Relaxed structures from a DFT study of Ta substituting for Si at the (112)[1-10] symmetric tilt grain boundary in C11b MoSi2

They can include metastable forms and reference structures, such as a clean host or a free molecule. Learned potentials proposed many of the starting structures, and made any amorphous part.

A periodic cell (Mo27Si53Ta), relaxed in r2SCAN:
81
Lattice="9.6053 0 0 0 9.6053 0 4.8027 4.8027 11.7272" pbc="T T T"
Si 1.643 1.646 1.248
Si 7.959 1.646 1.248
Si 1.643 7.962 1.248
Si 7.959 7.962 1.248
Si 4.801 1.601 1.29
Si 1.597 4.804 1.29
Si 4.801 4.804 1.286
Si 8.004 4.804 1.29
Si 4.801 8.007 1.29
Si 3.21 3.213 2.625
Si 6.392 3.213 2.625
Si 9.604 3.186 2.617
Si 3.211 6.394 2.625
Si 6.392 6.394 2.625
Si 9.604 6.421 2.617
Si 3.183 9.607 2.617
Si 6.418 9.606 2.617
Ta 9.604 9.606 2.596
Mo 1.623 1.626 3.946
Mo 4.801 1.603 3.909
Mo 7.979 1.626 3.947
Mo 4.801 4.804 3.914
Mo 8.002 4.804 3.909
Mo 11.205 4.804 3.909
Mo 1.623 7.982 3.947
Mo 4.801 8.005 3.909
Mo 7.979 7.982 3.946
Si 3.214 3.217 5.207
Si 6.388 3.217 5.207
Si 9.604 3.223 5.218
Si 3.214 6.391 5.207
Si 6.388 6.391 5.207
Si 9.604 6.385 5.218
Si 3.22 9.607 5.218
Si 6.382 9.607 5.218
Si 9.604 9.607 5.246
Si 4.801 4.804 6.539
Si 8.004 4.804 6.538
Si 11.203 4.804 6.538
Si 4.801 8.007 6.538
Si 7.997 8 6.547
Si 11.21 8 6.547
Si 4.801 11.206 6.538
Si 7.997 11.213 6.547
Si 11.21 11.213 6.547
Mo 6.402 3.203 7.819
Mo 12.805 3.202 7.818
Mo 6.403 6.405 7.818
Mo 9.603 6.405 7.825
Mo 12.805 6.405 7.819
Mo 6.402 9.607 7.825
Mo 9.604 9.607 7.813
Mo 12.805 9.607 7.825
Mo 9.604 12.808 7.825
Si 4.801 4.804 9.092
Si 8.003 4.804 9.106
Si 11.204 4.804 9.106
Si 4.801 8.006 9.106
Si 8.004 8.007 9.107
Si 11.203 8.007 9.108
Si 4.801 11.208 9.106
Si 8.004 11.207 9.108
Si 11.203 11.206 9.107
Si 6.406 6.409 10.422
Si 9.604 6.403 10.434
Si 12.801 6.409 10.422
Si 6.399 9.607 10.434
Si 9.604 9.606 10.429
Si 12.808 9.607 10.434
Si 6.406 12.804 10.422
Si 9.604 12.811 10.434
Si 12.801 12.804 10.422
Mo 4.801 4.804 11.684
Mo 8.015 4.804 11.718
Mo 11.191 4.804 11.718
Mo 4.801 8.019 11.718
Mo 8.007 8.01 11.725
Mo 11.2 8.01 11.725
Mo 4.801 11.195 11.718
Mo 8.007 11.203 11.725
Mo 11.2 11.203 11.725

A periodic cell (Mo56Si111Ta), relaxed in r2SCAN with the first 20 atoms held:
168
Lattice="9.056 0 0 4.528 9.0347 0 0 0 28.2001" pbc="T T T"
Mo 1.132 0.516 0
Mo 5.66 0.516 0
Mo 5.66 5.033 0
Mo 10.188 5.033 0
Si 3.396 4.014 1.13
Si 7.924 4.014 1.13
Si 7.924 8.532 1.13
Si 12.452 8.532 1.13
Si 5.66 2.734 1.343
Si 10.188 2.734 1.343
Si 5.66 7.251 1.343
Si 10.188 7.251 1.343
Si 5.66 2.734 26.857
Si 10.188 2.734 26.857
Si 5.66 7.251 26.857
Si 10.188 7.251 26.857
Si 3.396 4.014 27.07
Si 7.924 4.014 27.07
Si 7.924 8.532 27.07
Si 12.452 8.532 27.07
Mo 3.396 1.693 2.199
Mo 7.924 1.692 2.199
Mo 3.396 6.21 2.198
Mo 7.924 6.21 2.198
Si 1.132 0.559 2.742
Si 5.66 0.558 2.739
Si 5.66 5.076 2.741
Si 10.188 5.075 2.74
Si 3.396 3.956 3.551
Si 7.923 3.956 3.551
Si 7.923 8.474 3.552
Si 12.452 8.474 3.552
Mo 5.66 2.821 4.085
Mo 10.188 2.82 4.086
Mo 5.66 7.338 4.084
Mo 10.188 7.338 4.085
Si 3.395 1.701 4.736
Si 7.924 1.701 4.736
Si 3.395 6.218 4.734
Si 7.924 6.218 4.734
Si 1.131 0.554 5.412
Si 5.659 0.551 5.4
Si 5.659 5.068 5.402
Si 10.187 5.068 5.402
Mo 3.395 3.954 6.081
Mo 7.924 3.954 6.081
Mo 7.923 8.472 6.08
Mo 12.452 8.472 6.08
Si 5.659 2.831 6.689
Si 10.187 2.834 6.694
Si 5.659 7.352 6.679
Si 10.187 7.351 6.692
Si 3.396 1.683 7.38
Si 7.922 1.683 7.379
Si 3.393 6.205 7.384
Si 7.925 6.205 7.384
Mo 1.131 0.57 8.02
Mo 5.659 0.564 7.999
Mo 5.659 5.081 7.998
Mo 10.187 5.082 8.006
Si 3.398 3.969 8.676
Si 7.92 3.969 8.676
Si 7.92 8.492 8.683
Si 12.454 8.492 8.683
Si 5.659 2.817 9.343
Si 10.187 2.797 9.325
Si 5.659 7.335 9.269
Si 10.187 7.331 9.338
Mo 3.392 1.699 9.998
Mo 7.926 1.699 9.997
Mo 3.4 6.223 9.993
Mo 7.917 6.223 9.993
Si 5.659 0.554 10.523
Si 5.659 5.092 10.547
Si 10.187 5.077 10.53
Si 1.131 0.587 10.678
Si 3.397 3.96 11.332
Si 7.92 3.96 11.332
Si 7.917 8.486 11.328
Si 12.456 8.486 11.328
Mo 5.659 7.306 11.845
Mo 5.659 2.816 11.871
Mo 10.187 2.85 11.893
Mo 10.187 7.339 11.877
Si 3.376 1.739 12.677
Si 7.942 1.739 12.677
Si 3.343 6.282 12.721
Si 7.974 6.281 12.722
Si 5.659 0.507 12.944
Si 5.659 4.993 12.965
Si 10.187 5.027 12.964
Ta 1.131 1.199 14.1
Mo 3.357 4.008 14.1
Mo 7.961 4.007 14.1
Si 5.658 7.628 14.1
Mo 8.027 8.507 14.1
Mo 12.346 8.507 14.1
Si 5.659 4.993 15.235
Si 10.187 5.027 15.236
Si 5.659 0.507 15.255
Si 3.376 1.739 15.523
Si 7.942 1.739 15.523
Si 3.343 6.282 15.478
Si 7.974 6.281 15.478
Mo 5.659 2.816 16.328
Mo 10.187 2.85 16.306
Mo 10.187 7.339 16.323
Mo 5.659 7.306 16.355
Si 3.397 3.96 16.868
Si 7.92 3.96 16.868
Si 7.917 8.486 16.872
Si 12.456 8.486 16.872
Si 1.131 0.587 17.522
Si 5.659 0.554 17.677
Si 5.659 5.092 17.653
Si 10.187 5.077 17.669
Mo 3.392 1.699 18.202
Mo 7.926 1.699 18.202
Mo 3.401 6.223 18.207
Mo 7.918 6.223 18.207
Si 5.659 2.817 18.857
Si 10.187 2.797 18.875
Si 5.659 7.335 18.931
Si 10.187 7.331 18.862
Si 3.398 3.969 19.524
Si 7.921 3.969 19.524
Si 7.92 8.492 19.517
Si 12.454 8.492 19.517
Mo 1.131 0.57 20.18
Mo 5.659 0.564 20.201
Mo 5.659 5.081 20.201
Mo 10.187 5.082 20.194
Si 3.397 1.683 20.82
Si 7.922 1.683 20.82
Si 3.393 6.205 20.816
Si 7.925 6.205 20.816
Si 5.66 2.832 21.51
Si 10.187 2.834 21.506
Si 5.66 7.352 21.521
Si 10.188 7.351 21.508
Mo 3.395 3.954 22.119
Mo 7.924 3.954 22.119
Mo 7.923 8.472 22.119
Mo 12.452 8.472 22.119
Si 1.131 0.554 22.787
Si 5.66 0.551 22.799
Si 5.66 5.068 22.797
Si 10.188 5.068 22.798
Si 3.395 1.701 23.464
Si 7.924 1.701 23.464
Si 3.395 6.218 23.465
Si 7.924 6.218 23.465
Mo 5.66 2.821 24.115
Mo 10.188 2.82 24.113
Mo 5.66 7.338 24.116
Mo 10.188 7.338 24.115
Si 3.396 3.956 24.649
Si 7.924 3.956 24.649
Si 7.923 8.474 24.648
Si 12.452 8.474 24.648
Si 1.132 0.559 25.458
Si 5.66 0.558 25.46
Si 5.66 5.076 25.459
Si 10.188 5.075 25.459
Mo 3.396 1.693 26.001
Mo 7.924 1.693 26.001
Mo 3.396 6.21 26.002
Mo 7.924 6.21 26.002

A periodic cell (Mo56Si111Ta), relaxed in r2SCAN with the first 20 atoms held:
168
Lattice="9.056 0 0 4.528 9.0347 0 0 0 28.2001" pbc="T T T"
Mo 1.132 0.516 0
Mo 5.66 0.516 0
Mo 5.66 5.033 0
Mo 10.188 5.033 0
Si 3.396 4.014 1.13
Si 7.924 4.014 1.13
Si 7.924 8.532 1.13
Si 12.452 8.532 1.13
Si 5.66 2.734 1.343
Si 10.188 2.734 1.343
Si 5.66 7.251 1.343
Si 10.188 7.251 1.343
Si 5.66 2.734 26.857
Si 10.188 2.734 26.857
Si 5.66 7.251 26.857
Si 10.188 7.251 26.857
Si 3.396 4.014 27.07
Si 7.924 4.014 27.07
Si 7.924 8.532 27.07
Si 12.452 8.532 27.07
Mo 3.396 1.693 2.198
Mo 7.924 1.693 2.197
Mo 3.396 6.21 2.197
Mo 7.924 6.21 2.197
Si 1.132 0.557 2.738
Si 5.66 0.557 2.738
Si 5.66 5.074 2.737
Si 10.188 5.074 2.737
Si 7.923 3.955 3.55
Si 12.451 8.474 3.549
Si 3.395 3.956 3.551
Si 7.923 8.473 3.55
Mo 5.659 2.82 4.085
Mo 10.188 2.82 4.085
Mo 5.659 7.338 4.082
Mo 10.188 7.338 4.082
Si 3.395 1.7 4.734
Si 7.923 1.701 4.734
Si 3.395 6.219 4.73
Si 7.923 6.219 4.734
Si 1.133 0.551 5.399
Si 5.658 0.551 5.399
Si 5.661 5.067 5.394
Si 10.186 5.067 5.394
Mo 7.923 3.949 6.077
Mo 3.395 3.953 6.083
Mo 7.923 8.472 6.079
Mo 12.451 8.473 6.08
Si 5.658 2.83 6.691
Si 10.188 2.83 6.69
Si 5.661 7.352 6.688
Si 10.185 7.353 6.688
Si 3.395 1.688 7.388
Si 7.923 1.682 7.383
Si 3.395 6.196 7.357
Si 7.923 6.2 7.378
Mo 1.136 0.563 8.003
Mo 5.654 0.563 8.003
Mo 5.665 5.085 7.986
Mo 10.181 5.085 7.986
Si 3.395 3.968 8.697
Si 7.923 3.956 8.668
Si 7.923 8.487 8.677
Si 12.451 8.494 8.667
Si 5.648 2.811 9.347
Si 10.198 2.811 9.347
Si 5.659 7.339 9.339
Si 10.186 7.339 9.339
Mo 3.395 1.687 10.018
Mo 7.923 1.691 9.995
Mo 3.395 6.219 9.964
Mo 7.923 6.205 10.004
Si 1.121 0.546 10.541
Si 5.669 0.546 10.541
Si 5.698 5.07 10.499
Si 10.147 5.07 10.499
Si 7.923 3.956 11.348
Si 12.451 8.475 11.333
Si 7.923 8.464 11.351
Ta 3.395 4.087 11.546
Mo 5.71 2.782 11.898
Mo 10.135 2.782 11.898
Mo 5.664 7.33 11.893
Mo 10.181 7.33 11.893
Si 3.395 1.743 12.768
Si 7.923 1.762 12.776
Si 7.923 6.293 12.764
Si 3.395 6.375 12.865
Si 1.117 0.474 12.981
Si 5.672 0.474 12.981
Si 5.662 5.013 12.973
Si 10.183 5.013 12.973
Mo 7.922 3.989 14.098
Mo 7.922 8.525 14.104
Mo 12.45 8.515 14.134
Mo 3.394 3.997 14.244
Si 1.132 0.507 15.248
Si 5.657 0.507 15.248
Si 5.657 5.026 15.24
Si 10.188 5.026 15.24
Si 3.395 1.766 15.503
Si 7.923 1.786 15.472
Si 3.395 6.295 15.513
Si 7.923 6.294 15.459
Mo 5.656 2.824 16.324
Mo 10.189 2.824 16.324
Mo 5.662 7.346 16.323
Mo 10.183 7.346 16.323
Si 3.395 3.957 16.902
Si 7.923 3.959 16.859
Si 7.923 8.471 16.872
Si 12.451 8.48 16.872
Si 1.129 0.56 17.675
Si 5.66 0.56 17.675
Si 5.662 5.08 17.673
Si 10.184 5.08 17.673
Mo 3.395 1.695 18.21
Mo 7.923 1.698 18.207
Mo 3.395 6.218 18.218
Mo 7.923 6.214 18.203
Si 5.66 2.817 18.863
Si 10.186 2.817 18.863
Si 5.659 7.334 18.863
Si 10.186 7.334 18.863
Si 3.395 3.967 19.535
Si 7.923 3.967 19.526
Si 7.923 8.482 19.53
Si 12.451 8.486 19.53
Mo 1.132 0.565 20.203
Mo 5.659 0.565 20.203
Mo 5.66 5.082 20.203
Mo 10.187 5.082 20.203
Si 3.395 1.683 20.822
Si 7.923 1.685 20.818
Si 3.395 6.203 20.823
Si 7.923 6.201 20.818
Si 5.66 2.833 21.511
Si 10.187 2.833 21.511
Si 5.66 7.351 21.511
Si 10.187 7.351 21.511
Mo 3.395 3.954 22.125
Mo 7.923 3.954 22.123
Mo 7.923 8.471 22.123
Mo 12.451 8.471 22.124
Si 1.131 0.551 22.801
Si 5.66 0.551 22.801
Si 5.66 5.068 22.801
Si 10.187 5.068 22.801
Si 3.396 1.701 23.467
Si 7.924 1.702 23.466
Si 3.396 6.219 23.467
Si 7.923 6.218 23.466
Mo 5.66 2.82 24.118
Mo 10.188 2.82 24.118
Mo 5.66 7.338 24.118
Mo 10.188 7.338 24.118
Si 7.924 3.956 24.65
Si 3.396 3.956 24.651
Si 7.924 8.473 24.65
Si 12.452 8.474 24.651
Si 1.132 0.558 25.461
Si 5.66 0.558 25.461
Si 5.66 5.075 25.461
Si 10.188 5.075 25.461
Mo 3.396 1.692 26.004
Mo 7.924 1.693 26.004
Mo 3.396 6.21 26.004
Mo 7.924 6.21 26.004

A periodic cell (Mo56Si111Ta), relaxed in r2SCAN with the first 20 atoms held:
168
Lattice="9.056 0 0 4.528 9.0347 0 0 0 28.2001" pbc="T T T"
Mo 1.132 0.516 0
Mo 5.66 0.516 0
Mo 5.66 5.033 0
Mo 10.188 5.033 0
Si 3.396 4.014 1.13
Si 7.924 4.014 1.13
Si 7.924 8.532 1.13
Si 12.452 8.532 1.13
Si 5.66 2.734 1.343
Si 10.188 2.734 1.343
Si 5.66 7.251 1.343
Si 10.188 7.251 1.343
Si 5.66 2.734 26.857
Si 10.188 2.734 26.857
Si 5.66 7.251 26.857
Si 10.188 7.251 26.857
Si 3.396 4.014 27.07
Si 7.924 4.014 27.07
Si 7.924 8.532 27.07
Si 12.452 8.532 27.07
Mo 3.396 1.692 2.199
Mo 7.924 1.692 2.2
Mo 3.396 6.209 2.2
Mo 7.924 6.209 2.2
Si 1.132 0.557 2.739
Si 5.66 0.557 2.739
Si 5.66 5.075 2.739
Si 10.188 5.075 2.739
Si 3.396 3.955 3.551
Si 7.923 3.955 3.551
Si 7.923 8.471 3.55
Si 12.452 8.472 3.551
Mo 5.66 2.819 4.087
Mo 10.187 2.819 4.087
Mo 5.659 7.337 4.087
Mo 10.188 7.337 4.087
Si 3.395 1.7 4.733
Si 7.923 1.7 4.736
Si 3.396 6.218 4.735
Si 7.923 6.218 4.735
Si 1.131 0.549 5.402
Si 5.66 0.549 5.402
Si 5.659 5.066 5.401
Si 10.187 5.066 5.401
Mo 3.395 3.953 6.082
Mo 7.923 3.953 6.083
Mo 7.923 8.469 6.08
Mo 12.451 8.47 6.083
Si 5.66 2.832 6.69
Si 10.186 2.832 6.69
Si 5.66 7.35 6.69
Si 10.187 7.35 6.69
Si 3.395 1.677 7.373
Si 7.923 1.683 7.385
Si 3.395 6.201 7.384
Si 7.923 6.198 7.384
Mo 1.131 0.562 8.007
Mo 5.658 0.562 8.007
Mo 5.659 5.083 8.006
Mo 10.187 5.083 8.006
Si 3.395 3.965 8.667
Si 7.923 3.965 8.673
Si 7.923 8.478 8.669
Si 12.451 8.482 8.671
Si 5.666 2.817 9.331
Si 10.179 2.817 9.331
Si 5.655 7.332 9.339
Si 10.191 7.332 9.34
Mo 3.395 1.699 9.984
Mo 7.923 1.694 9.996
Mo 3.395 6.199 10.002
Mo 7.923 6.217 10.003
Si 1.144 0.56 10.542
Si 5.645 0.56 10.542
Si 5.657 5.079 10.538
Si 10.188 5.079 10.538
Si 3.394 3.981 11.35
Si 7.923 3.964 11.328
Si 7.922 8.427 11.342
Si 12.451 8.466 11.309
Mo 5.683 2.84 11.895
Mo 10.163 2.84 11.895
Mo 5.643 7.327 11.88
Mo 10.201 7.327 11.88
Si 7.923 1.802 12.747
Ta 3.395 1.719 12.782
Si 3.394 6.301 12.757
Si 7.923 6.287 12.763
Si 1.014 0.466 12.97
Si 5.775 0.467 12.97
Si 5.672 5.042 12.979
Si 10.173 5.042 12.979
Mo 3.394 4.04 14.123
Mo 7.922 4.005 14.095
Mo 7.921 8.482 14.133
Mo 12.45 8.533 14.082
Si 1.146 0.513 15.245
Si 5.642 0.513 15.245
Si 5.667 5.032 15.245
Si 10.177 5.032 15.245
Si 3.394 1.786 15.539
Si 7.923 1.793 15.463
Si 3.395 6.317 15.472
Si 7.922 6.294 15.478
Mo 5.664 2.833 16.32
Mo 10.181 2.833 16.32
Mo 5.661 7.352 16.319
Mo 10.184 7.352 16.319
Si 3.394 3.981 16.861
Si 7.922 3.968 16.865
Si 7.923 8.477 16.88
Si 12.45 8.486 16.857
Si 1.125 0.563 17.676
Si 5.664 0.563 17.676
Si 5.659 5.088 17.671
Si 10.186 5.088 17.671
Mo 3.395 1.705 18.202
Mo 7.923 1.701 18.197
Mo 3.395 6.223 18.203
Mo 7.923 6.218 18.206
Si 5.66 2.823 18.858
Si 10.185 2.823 18.858
Si 5.659 7.338 18.861
Si 10.187 7.338 18.861
Si 3.395 3.974 19.525
Si 7.923 3.971 19.526
Si 7.923 8.49 19.529
Si 12.451 8.489 19.525
Mo 1.132 0.569 20.199
Mo 5.658 0.569 20.199
Mo 5.659 5.086 20.198
Mo 10.187 5.086 20.198
Si 3.395 1.689 20.821
Si 7.923 1.688 20.816
Si 3.395 6.207 20.816
Si 7.923 6.205 20.817
Si 5.659 2.837 21.508
Si 10.187 2.837 21.508
Si 5.659 7.354 21.509
Si 10.187 7.354 21.509
Mo 3.395 3.957 22.12
Mo 7.923 3.957 22.119
Mo 7.923 8.475 22.12
Mo 12.451 8.475 22.12
Si 1.131 0.553 22.799
Si 5.659 0.553 22.799
Si 5.659 5.071 22.799
Si 10.188 5.071 22.799
Si 3.396 1.704 23.465
Si 7.923 1.704 23.464
Si 3.396 6.221 23.465
Si 7.923 6.221 23.465
Mo 5.66 2.822 24.115
Mo 10.188 2.822 24.115
Mo 5.66 7.34 24.115
Mo 10.188 7.34 24.115
Si 3.396 3.958 24.649
Si 7.924 3.957 24.649
Si 7.924 8.475 24.649
Si 12.452 8.475 24.649
Si 1.132 0.559 25.46
Si 5.66 0.559 25.46
Si 5.66 5.077 25.46
Si 10.188 5.077 25.46
Mo 3.396 1.693 26.002
Mo 7.924 1.693 26.002
Mo 3.396 6.21 26.002
Mo 7.924 6.21 26.002

A periodic cell (Mo56Si111Ta), relaxed in r2SCAN with the first 20 atoms held:
168
Lattice="9.056 0 0 4.528 9.0347 0 0 0 28.2001" pbc="T T T"
Mo 1.132 0.516 0
Mo 5.66 0.516 0
Mo 5.66 5.033 0
Mo 10.188 5.033 0
Si 3.396 4.014 1.13
Si 7.924 4.014 1.13
Si 7.924 8.532 1.13
Si 12.452 8.532 1.13
Si 5.66 2.734 1.343
Si 10.188 2.734 1.343
Si 5.66 7.251 1.343
Si 10.188 7.251 1.343
Si 5.66 2.734 26.857
Si 10.188 2.734 26.857
Si 5.66 7.251 26.857
Si 10.188 7.251 26.857
Si 3.396 4.014 27.07
Si 7.924 4.014 27.07
Si 7.924 8.532 27.07
Si 12.452 8.532 27.07
Mo 3.397 1.693 2.2
Mo 7.923 1.693 2.2
Mo 3.395 6.211 2.201
Mo 7.925 6.211 2.202
Si 1.132 0.558 2.722
Si 5.66 0.559 2.738
Si 5.66 5.074 2.732
Si 10.188 5.08 2.738
Si 3.396 3.96 3.55
Si 7.923 3.96 3.55
Si 7.925 8.476 3.553
Si 12.45 8.476 3.553
Mo 5.66 2.822 4.088
Mo 10.188 2.827 4.079
Mo 5.66 7.339 4.08
Mo 10.188 7.344 4.094
Si 3.398 1.708 4.733
Si 7.921 1.708 4.733
Si 3.396 6.223 4.736
Si 7.924 6.223 4.737
Si 5.66 0.55 5.409
Si 1.132 0.552 5.351
Si 5.66 5.068 5.399
Si 10.188 5.077 5.405
Mo 3.402 3.965 6.081
Mo 7.918 3.965 6.082
Mo 7.923 8.474 6.094
Mo 12.452 8.474 6.094
Si 5.66 2.827 6.684
Si 10.188 2.857 6.674
Si 5.66 7.342 6.665
Si 10.188 7.354 6.703
Si 3.412 1.702 7.366
Si 7.907 1.702 7.366
Si 3.388 6.206 7.395
Si 7.931 6.206 7.395
Mo 1.132 0.595 7.887
Mo 5.66 0.568 8.022
Mo 5.66 5.072 8.006
Mo 10.188 5.079 8.014
Si 3.392 3.973 8.684
Si 7.927 3.973 8.684
Si 7.914 8.495 8.708
Si 12.461 8.495 8.708
Si 5.659 7.17 9.286
Si 5.66 2.816 9.356
Si 10.187 2.838 9.353
Si 10.188 7.336 9.366
Mo 3.416 1.722 9.997
Mo 7.903 1.722 9.997
Mo 3.383 6.199 10.02
Mo 7.936 6.199 10.02
Ta 1.132 0.402 10.422
Si 5.66 0.553 10.558
Si 5.66 5.05 10.584
Si 10.188 5.069 10.554
Si 3.395 3.957 11.369
Si 7.924 3.957 11.369
Si 7.953 8.461 11.454
Si 12.423 8.461 11.453
Mo 5.659 2.801 11.906
Mo 10.187 2.817 11.909
Mo 10.188 7.334 11.912
Mo 5.66 7.292 11.971
Si 3.387 1.771 12.796
Si 7.932 1.771 12.796
Si 3.389 6.272 12.802
Si 7.93 6.272 12.802
Si 1.131 0.488 13.01
Si 5.66 0.499 12.997
Si 5.66 4.972 13.007
Si 10.188 5.001 12.989
Mo 3.39 3.989 14.122
Mo 7.927 3.989 14.122
Mo 7.931 8.506 14.15
Mo 12.442 8.506 14.15
Si 1.131 0.496 15.259
Si 5.659 0.493 15.256
Si 5.659 5.019 15.26
Si 10.187 5.01 15.253
Si 3.397 1.771 15.479
Si 7.922 1.771 15.479
Si 3.393 6.284 15.481
Si 7.926 6.284 15.481
Mo 5.659 2.817 16.324
Mo 10.187 2.815 16.325
Mo 5.659 7.333 16.327
Mo 10.187 7.33 16.328
Si 3.395 3.948 16.869
Si 7.923 3.949 16.869
Si 7.924 8.467 16.876
Si 12.45 8.467 16.876
Si 1.131 0.552 17.681
Si 5.659 0.552 17.678
Si 5.659 5.068 17.681
Si 10.187 5.068 17.678
Mo 3.396 1.69 18.211
Mo 7.923 1.69 18.211
Mo 3.395 6.206 18.21
Mo 7.923 6.206 18.21
Si 5.659 2.808 18.864
Si 10.187 2.808 18.864
Si 5.659 7.325 18.865
Si 10.187 7.325 18.865
Si 3.395 3.959 19.53
Si 7.923 3.959 19.53
Si 7.923 8.476 19.531
Si 12.451 8.476 19.531
Mo 1.131 0.557 20.206
Mo 5.659 0.557 20.205
Mo 5.659 5.075 20.205
Mo 10.188 5.075 20.205
Si 3.396 1.678 20.82
Si 7.923 1.678 20.82
Si 3.395 6.195 20.82
Si 7.923 6.195 20.82
Si 5.659 2.827 21.512
Si 10.187 2.827 21.512
Si 5.659 7.345 21.512
Si 10.187 7.345 21.512
Mo 3.396 3.949 22.125
Mo 7.923 3.949 22.125
Mo 7.924 8.466 22.125
Mo 12.451 8.466 22.125
Si 1.132 0.546 22.802
Si 5.66 0.546 22.801
Si 5.66 5.064 22.801
Si 10.188 5.064 22.801
Si 3.396 1.698 23.467
Si 7.924 1.698 23.467
Si 3.396 6.215 23.467
Si 7.924 6.215 23.467
Mo 5.66 2.817 24.119
Mo 10.188 2.817 24.119
Mo 5.66 7.335 24.119
Mo 10.188 7.334 24.119
Si 3.396 3.954 24.651
Si 7.924 3.954 24.651
Si 7.924 8.471 24.651
Si 12.452 8.471 24.651
Si 1.132 0.557 25.46
Si 5.66 0.557 25.461
Si 5.66 5.074 25.46
Si 10.188 5.074 25.461
Mo 3.396 1.692 26.005
Mo 7.924 1.692 26.005
Mo 3.396 6.209 26.005
Mo 7.924 6.209 26.005

A slab (Mo56Si111Ta), relaxed in r2SCAN with the first 20 atoms held:
168
Lattice="9.056 0 0 4.528 9.0347 0 0 0 40.27" pbc="T T F"
Si 5.659 2.78 17.809
Si 10.187 2.78 17.809
Si 5.659 7.297 17.809
Si 10.187 7.297 17.809
Si 3.395 4.061 18.023
Si 7.923 4.061 18.023
Si 7.923 8.578 18.023
Si 12.451 8.578 18.023
Mo 1.131 0.563 19.155
Mo 5.659 0.563 19.155
Mo 5.659 5.081 19.155
Mo 10.187 5.081 19.155
Si 3.395 4.065 20.284
Si 7.923 4.065 20.284
Si 7.923 8.582 20.284
Si 12.451 8.582 20.284
Si 5.659 2.782 20.499
Si 10.187 2.782 20.499
Si 5.659 7.3 20.499
Si 10.187 7.3 20.499
Si 3.393 2.139 6.498
Si 7.921 2.139 6.498
Si 3.394 6.656 6.498
Si 7.921 6.656 6.498
Mo 5.658 2.809 7.292
Mo 10.186 2.809 7.292
Mo 5.658 7.327 7.292
Mo 10.186 7.327 7.292
Si 3.394 3.994 7.931
Si 7.922 3.994 7.931
Si 7.922 8.511 7.931
Si 12.45 8.511 7.931
Si 1.13 0.598 8.425
Si 5.658 0.598 8.425
Si 5.658 5.115 8.425
Si 10.186 5.115 8.425
Mo 3.394 1.732 9.191
Mo 7.922 1.732 9.191
Mo 3.394 6.25 9.191
Mo 7.922 6.25 9.191
Si 5.658 2.846 9.805
Si 10.186 2.846 9.805
Si 5.658 7.364 9.805
Si 10.186 7.364 9.805
Si 3.394 3.994 10.47
Si 7.922 3.994 10.47
Si 7.922 8.511 10.471
Si 12.45 8.511 10.471
Mo 1.13 0.601 11.131
Mo 5.658 0.601 11.131
Mo 5.658 5.119 11.131
Mo 10.186 5.119 11.131
Si 3.394 1.725 11.763
Si 7.922 1.725 11.763
Si 3.394 6.243 11.763
Si 7.922 6.243 11.763
Si 5.658 2.868 12.448
Si 10.186 2.868 12.448
Si 5.658 7.386 12.448
Si 10.186 7.386 12.448
Mo 3.394 3.997 13.074
Mo 7.922 3.997 13.074
Mo 7.922 8.514 13.074
Mo 12.45 8.514 13.074
Si 1.13 0.598 13.729
Si 5.658 0.598 13.729
Si 5.658 5.115 13.729
Si 10.186 5.115 13.729
Si 3.394 1.743 14.412
Si 7.922 1.743 14.412
Si 3.394 6.261 14.412
Si 7.922 6.261 14.412
Mo 5.658 2.867 15.065
Mo 10.186 2.867 15.065
Mo 5.658 7.384 15.065
Mo 10.186 7.384 15.065
Si 3.394 4.001 15.598
Si 7.922 4.001 15.598
Si 7.922 8.519 15.598
Si 12.45 8.519 15.598
Si 1.131 0.605 16.402
Si 5.659 0.605 16.402
Si 5.659 5.122 16.401
Si 10.187 5.122 16.401
Mo 3.395 1.738 16.956
Mo 7.923 1.738 16.956
Mo 3.395 6.256 16.955
Mo 7.923 6.256 16.955
Mo 3.395 1.741 21.356
Mo 7.923 1.741 21.355
Mo 3.395 6.259 21.355
Mo 7.923 6.259 21.355
Si 1.131 0.607 21.902
Si 5.659 0.607 21.902
Si 5.659 5.124 21.902
Si 10.187 5.124 21.902
Si 3.395 4.003 22.71
Si 7.923 4.003 22.709
Si 7.923 8.522 22.709
Si 12.451 8.521 22.709
Mo 5.659 2.869 23.246
Mo 10.186 2.869 23.246
Mo 5.658 7.387 23.246
Mo 10.187 7.387 23.246
Si 3.394 1.748 23.897
Si 7.922 1.748 23.896
Si 3.394 6.265 23.896
Si 7.922 6.266 23.895
Si 1.131 0.601 24.575
Si 5.658 0.601 24.575
Si 5.658 5.117 24.571
Si 10.186 5.117 24.571
Mo 3.394 4.001 25.24
Mo 7.922 4.002 25.24
Mo 7.922 8.519 25.24
Mo 12.45 8.52 25.241
Si 5.657 2.879 25.86
Si 10.187 2.879 25.86
Si 5.659 7.398 25.857
Si 10.185 7.398 25.857
Si 3.394 1.728 26.549
Si 7.922 1.73 26.545
Si 3.394 6.248 26.54
Si 7.922 6.249 26.536
Mo 1.133 0.613 27.179
Mo 5.655 0.613 27.179
Mo 5.657 5.129 27.175
Mo 10.188 5.129 27.175
Si 3.394 4.006 27.84
Si 7.922 4.005 27.832
Si 7.922 8.527 27.846
Si 12.45 8.523 27.836
Si 5.663 2.858 28.496
Si 10.182 2.858 28.496
Si 5.659 7.376 28.491
Si 10.185 7.376 28.491
Mo 7.922 1.733 29.143
Mo 3.394 6.249 29.136
Mo 7.922 6.251 29.131
Mo 3.394 1.74 29.166
Si 1.144 0.61 29.818
Si 5.644 0.61 29.818
Si 5.66 5.131 29.787
Si 10.184 5.131 29.787
Si 3.394 3.998 30.482
Si 7.923 3.965 30.453
Si 7.922 8.482 30.498
Si 12.45 8.501 30.457
Mo 5.671 2.88 31.075
Mo 10.174 2.879 31.075
Mo 5.657 7.369 31.064
Mo 10.187 7.369 31.064
Si 7.922 1.722 31.842
Si 7.922 6.194 31.756
Si 3.394 6.3 31.808
Ta 3.395 1.751 32.041
Si 1.099 0.542 32.401
Si 5.69 0.542 32.402
Si 5.693 5.155 32.37
Si 10.152 5.155 32.371
Mo 7.922 3.919 32.965
Mo 3.394 4.134 33.019
Mo 7.923 8.303 33.041
Mo 12.45 8.469 32.969
Si 5.61 3.23 33.741
Si 10.234 3.231 33.74
Si 5.608 7.628 33.77
Si 10.237 7.628 33.771
